Relaxed structures: Fm-3m NaF(100) on R-3m RbNdO2(0001)

9 cells of NaF(100) on 8 of RbNdO2(0001), with [01-3] along [11-20]; the film is strained by +2.6% and −4.2% in the plane and +0.6% along its normal. The learned potential PET-MAD placed the film on the substrate, for up to three pairs of terminations. DFT then relaxed up to 6 Å on each side of the interface, with the rest of the substrate held and the rest of the film rigid, and the same atoms of each slab alone.

The interface (72 F, 72 Na, 24 Nd, 48 O and 24 Rb atoms), relaxed in r2SCAN+rVV10:
240
Lattice="3.6339 -6.2941 0 12.7186 3.147 0 0 0 51.2" pbc="T T F"
Rb 5.246 -3.265 6.539
Rb 12.514 -3.265 6.539
Rb 3.429 -0.118 6.539
Rb 10.697 -0.118 6.539
O 7.151 -4.261 8.332
O 5.334 -1.114 8.332
O 12.602 -1.114 8.332
O 10.785 2.033 8.332
O 3.683 -4.165 8.526
O 10.951 -4.165 8.526
O 1.867 -1.018 8.526
O 9.134 -1.018 8.526
Nd 7.26 -2.098 9.479
Nd 14.528 -2.098 9.479
Nd 5.443 1.049 9.479
Nd 12.711 1.049 9.479
Nd 5.432 -5.252 9.74
Nd 3.615 -2.105 9.74
Nd 10.883 -2.105 9.74
Nd 9.066 1.042 9.74
O 9.015 -3.186 10.824
O 7.198 -0.039 10.824
O 14.466 -0.039 10.824
O 12.649 3.108 10.824
O 5.488 -3.122 10.918
O 12.756 -3.122 10.918
O 3.671 0.025 10.918
O 10.939 0.025 10.918
Rb 3.634 -4.196 12.889
Rb 7.268 -4.196 12.889
Rb 10.902 -4.196 12.889
Rb 1.817 -1.049 12.889
Rb 5.451 -1.049 12.889
Rb 9.085 -1.049 12.889
Rb 12.719 -1.049 12.889
Rb 10.902 2.098 12.889
O 5.451 -5.245 14.955
O 3.634 -2.098 14.955
O 7.268 -2.098 14.955
O 10.902 -2.098 14.955
O 14.536 -2.098 14.955
O 5.451 1.049 14.955
O 9.085 1.049 14.955
O 12.719 1.049 14.955
Nd 1.817 -3.147 16.149
Nd 5.451 -3.147 16.149
Nd 9.085 -3.147 16.149
Nd 12.719 -3.147 16.149
Nd 0 0 16.149
Nd 3.634 0 16.149
Nd 7.268 0 16.149
Nd 10.902 0 16.149
O 3.634 -4.196 17.343
O 7.268 -4.196 17.343
O 10.902 -4.196 17.343
O 1.817 -1.049 17.343
O 5.451 -1.049 17.343
O 9.085 -1.049 17.343
O 12.719 -1.049 17.343
O 10.902 2.098 17.343
Rb 5.451 -5.245 19.408
Rb 3.634 -2.098 19.408
Rb 7.268 -2.098 19.408
Rb 10.902 -2.098 19.408
Rb 14.536 -2.098 19.408
Rb 5.451 1.049 19.408
Rb 9.085 1.049 19.408
Rb 12.719 1.049 19.408
O 5.411 -3.173 21.435
O 12.679 -3.173 21.43
O 3.595 -0.026 21.432
O 10.863 -0.026 21.43
O 3.695 -6.261 21.515
O 1.879 -3.116 21.514
O 9.145 -3.117 21.515
O 7.327 0.032 21.514
Nd 7.283 -4.191 22.56
Nd 5.465 -1.042 22.559
Nd 12.734 -1.045 22.556
Nd 10.916 2.105 22.556
Nd 3.625 -4.205 22.785
Nd 10.89 -4.207 22.776
Nd 1.807 -1.058 22.772
Nd 9.077 -1.056 22.778
O 7.212 -2.134 23.764
O 14.474 -2.137 23.764
O 5.39 1.009 23.767
O 12.662 1.011 23.761
O 5.554 -5.189 23.932
O 3.737 -2.04 23.931
O 11.007 -2.039 23.93
O 9.188 1.106 23.925
Rb 12.862 -3.058 25.623
Rb 5.631 -3.034 25.628
Rb 3.769 0.079 25.623
Rb 11.083 0.1 25.624
Na 4.525 -5.988 28.421
Na 7.371 0.31 28.376
Na 13.85 0.317 28.412
F 6.071 -4.407 28.465
Na 7.608 -2.831 28.51
Na 10.77 -2.839 28.506
F 5.84 -1.28 28.48
F 12.31 -1.267 28.451
F 2.643 -1.242 28.515
F 8.9 1.9 28.496
F 12.096 1.864 28.523
F 2.829 -4.408 28.562
F 9.283 -4.423 28.559
Na 4.308 -2.836 28.574
Na 14.063 -2.829 28.596
F 9.096 -1.248 28.554
Na 4.155 0.316 28.655
Na 10.582 0.315 28.651
F 4.547 -5.98 30.804
Na 2.831 -4.411 30.837
Na 6.051 -4.41 30.818
Na 9.303 -4.413 30.84
F 4.345 -2.829 30.84
F 7.571 -2.847 30.828
F 10.807 -2.827 30.821
F 14.03 -2.844 30.847
Na 2.609 -1.263 30.826
Na 5.873 -1.267 30.821
Na 9.075 -1.263 30.839
Na 12.323 -1.263 30.817
F 7.371 0.308 30.815
F 13.83 0.304 30.813
Na 8.868 1.884 30.826
Na 12.133 1.882 30.83
F 4.14 0.306 30.871
F 10.603 0.312 30.87
Na 4.546 -5.984 33.13
F 2.83 -4.413 33.134
F 6.056 -4.412 33.131
F 9.293 -4.411 33.137
Na 4.343 -2.835 33.136
Na 7.572 -2.843 33.134
Na 10.804 -2.835 33.134
Na 14.034 -2.842 33.138
F 2.622 -1.265 33.133
F 5.861 -1.266 33.133
F 9.085 -1.266 33.137
F 12.32 -1.266 33.132
Na 4.141 0.307 33.143
Na 7.371 0.308 33.133
Na 10.602 0.31 33.144
Na 13.831 0.306 33.13
F 8.881 1.883 33.134
F 12.12 1.883 33.133
F 4.545 -5.986 35.434
Na 2.829 -4.412 35.434
Na 6.059 -4.412 35.434
Na 9.289 -4.412 35.434
F 4.343 -2.839 35.434
F 7.573 -2.839 35.434
F 10.803 -2.839 35.434
F 14.033 -2.839 35.434
Na 2.627 -1.265 35.434
Na 5.857 -1.265 35.434
Na 9.087 -1.265 35.434
Na 12.317 -1.265 35.434
F 4.141 0.308 35.434
F 7.371 0.308 35.434
F 10.601 0.308 35.434
F 13.832 0.308 35.434
Na 8.885 1.882 35.434
Na 12.116 1.882 35.434
Na 4.545 -5.986 37.72
F 2.829 -4.412 37.72
F 6.059 -4.412 37.72
F 9.289 -4.412 37.72
Na 4.343 -2.839 37.72
Na 7.573 -2.839 37.72
Na 10.803 -2.839 37.72
Na 14.033 -2.839 37.72
F 2.627 -1.265 37.72
F 5.857 -1.265 37.72
F 9.087 -1.265 37.72
F 12.317 -1.265 37.72
Na 4.141 0.308 37.72
Na 7.371 0.308 37.72
Na 10.601 0.308 37.72
Na 13.832 0.308 37.72
F 8.885 1.882 37.72
F 12.116 1.882 37.72
F 4.545 -5.986 40.006
Na 2.829 -4.412 40.006
Na 6.059 -4.412 40.006
Na 9.289 -4.412 40.006
F 4.343 -2.839 40.006
F 7.573 -2.839 40.006
F 10.803 -2.839 40.006
F 14.033 -2.839 40.006
Na 2.627 -1.265 40.006
Na 5.857 -1.265 40.006
Na 9.087 -1.265 40.006
Na 12.317 -1.265 40.006
F 4.141 0.308 40.006
F 7.371 0.308 40.006
F 10.601 0.308 40.006
F 13.832 0.308 40.006
Na 8.885 1.882 40.006
Na 12.116 1.882 40.006
Na 4.551 -5.983 42.307
F 2.835 -4.408 42.301
F 6.065 -4.408 42.301
F 9.295 -4.408 42.301
Na 4.349 -2.836 42.307
Na 7.579 -2.836 42.307
Na 10.809 -2.836 42.307
Na 14.039 -2.836 42.307
F 2.633 -1.261 42.301
F 5.863 -1.261 42.301
F 9.093 -1.261 42.301
F 12.324 -1.261 42.301
Na 4.147 0.311 42.307
Na 7.377 0.311 42.307
Na 10.607 0.311 42.307
Na 13.837 0.311 42.307
F 8.892 1.886 42.301
F 12.122 1.886 42.301
F 4.547 -5.987 44.625
Na 2.829 -4.414 44.587
Na 6.059 -4.414 44.587
Na 9.289 -4.414 44.587
F 4.345 -2.84 44.625
F 7.575 -2.84 44.625
F 10.805 -2.84 44.625
F 14.035 -2.84 44.625
Na 2.627 -1.267 44.587
Na 5.857 -1.267 44.587
Na 9.088 -1.267 44.587
Na 12.318 -1.267 44.587
F 4.143 0.307 44.625
F 7.373 0.307 44.625
F 10.603 0.307 44.625
F 13.834 0.307 44.625
Na 8.886 1.88 44.587
Na 12.116 1.88 44.587

The strained slab of Fm-3m NaF(100) alone (72 F and 72 Na atoms), relaxed in r2SCAN+rVV10:
144
Lattice="3.6339 -6.2941 0 12.7186 3.147 0 0 0 30.24" pbc="T T F"
Na 4.544 -5.994 7.096
F 2.828 -4.42 7.081
F 6.058 -4.419 7.083
F 9.287 -4.419 7.083
Na 4.343 -2.847 7.096
Na 7.572 -2.846 7.099
Na 10.801 -2.845 7.1
Na 14.031 -2.846 7.097
F 2.626 -1.273 7.08
F 5.856 -1.273 7.083
F 9.085 -1.272 7.083
F 12.315 -1.272 7.082
Na 4.141 0.3 7.103
Na 7.37 0.301 7.099
Na 10.599 0.301 7.097
Na 13.829 0.302 7.098
F 8.884 1.875 7.082
F 12.114 1.874 7.081
F 4.543 -5.993 9.389
Na 2.828 -4.42 9.387
Na 6.054 -4.415 9.387
Na 9.287 -4.419 9.387
F 4.341 -2.845 9.39
F 7.571 -2.844 9.392
F 10.801 -2.845 9.391
F 14.032 -2.846 9.39
Na 2.624 -1.271 9.382
Na 5.854 -1.271 9.387
Na 9.084 -1.27 9.388
Na 12.314 -1.271 9.386
F 4.139 0.302 9.392
F 7.369 0.302 9.391
F 10.599 0.302 9.39
F 13.83 0.302 9.389
Na 8.884 1.875 9.386
Na 12.112 1.875 9.386
Na 4.546 -5.994 11.687
F 2.828 -4.418 11.687
F 6.057 -4.417 11.688
F 9.288 -4.417 11.688
Na 4.341 -2.844 11.689
Na 7.57 -2.843 11.688
Na 10.801 -2.844 11.688
Na 14.031 -2.845 11.688
F 2.624 -1.269 11.687
F 5.855 -1.27 11.688
F 9.085 -1.27 11.688
F 12.316 -1.271 11.688
Na 4.139 0.304 11.689
Na 7.368 0.304 11.688
Na 10.599 0.303 11.689
Na 13.831 0.303 11.687
F 8.884 1.876 11.688
F 12.114 1.876 11.688
F 4.544 -5.989 13.985
Na 2.828 -4.416 13.985
Na 6.058 -4.416 13.985
Na 9.288 -4.416 13.985
F 4.342 -2.842 13.985
F 7.572 -2.842 13.985
F 10.802 -2.842 13.985
F 14.032 -2.842 13.985
Na 2.626 -1.269 13.985
Na 5.856 -1.269 13.985
Na 9.086 -1.269 13.985
Na 12.316 -1.269 13.985
F 4.14 0.305 13.985
F 7.37 0.305 13.985
F 10.601 0.305 13.985
F 13.831 0.305 13.985
Na 8.884 1.878 13.985
Na 12.115 1.878 13.985
Na 4.544 -5.989 16.271
F 2.828 -4.416 16.271
F 6.058 -4.416 16.271
F 9.288 -4.416 16.271
Na 4.342 -2.842 16.271
Na 7.572 -2.842 16.271
Na 10.802 -2.842 16.271
Na 14.032 -2.842 16.271
F 2.626 -1.269 16.271
F 5.856 -1.269 16.271
F 9.086 -1.269 16.271
F 12.316 -1.269 16.271
Na 4.14 0.305 16.271
Na 7.37 0.305 16.271
Na 10.601 0.305 16.271
Na 13.831 0.305 16.271
F 8.884 1.878 16.271
F 12.115 1.878 16.271
F 4.544 -5.989 18.558
Na 2.828 -4.416 18.558
Na 6.058 -4.416 18.558
Na 9.288 -4.416 18.558
F 4.342 -2.842 18.558
F 7.572 -2.842 18.558
F 10.802 -2.842 18.558
F 14.032 -2.842 18.558
Na 2.626 -1.269 18.558
Na 5.856 -1.269 18.558
Na 9.086 -1.269 18.558
Na 12.316 -1.269 18.558
F 4.14 0.305 18.558
F 7.37 0.305 18.558
F 10.601 0.305 18.558
F 13.831 0.305 18.558
Na 8.884 1.878 18.558
Na 12.115 1.878 18.558
Na 4.55 -5.987 20.859
F 2.834 -4.411 20.852
F 6.064 -4.411 20.852
F 9.294 -4.411 20.852
Na 4.348 -2.839 20.859
Na 7.578 -2.84 20.859
Na 10.808 -2.839 20.859
Na 14.038 -2.839 20.859
F 2.632 -1.264 20.852
F 5.862 -1.264 20.852
F 9.093 -1.264 20.852
F 12.323 -1.264 20.852
Na 4.146 0.307 20.859
Na 7.376 0.308 20.859
Na 10.606 0.308 20.859
Na 13.836 0.308 20.859
F 8.891 1.883 20.852
F 12.121 1.883 20.852
Na 2.828 -4.418 23.139
Na 6.058 -4.418 23.139
Na 9.289 -4.418 23.139
Na 2.626 -1.271 23.139
Na 5.856 -1.271 23.139
Na 9.087 -1.271 23.139
Na 12.317 -1.271 23.139
Na 8.885 1.876 23.139
Na 12.115 1.877 23.139
F 4.546 -5.991 23.176
F 4.344 -2.844 23.176
F 7.574 -2.844 23.176
F 10.804 -2.844 23.176
F 14.034 -2.844 23.176
F 4.142 0.303 23.176
F 7.372 0.303 23.176
F 10.602 0.303 23.176
F 13.833 0.303 23.176
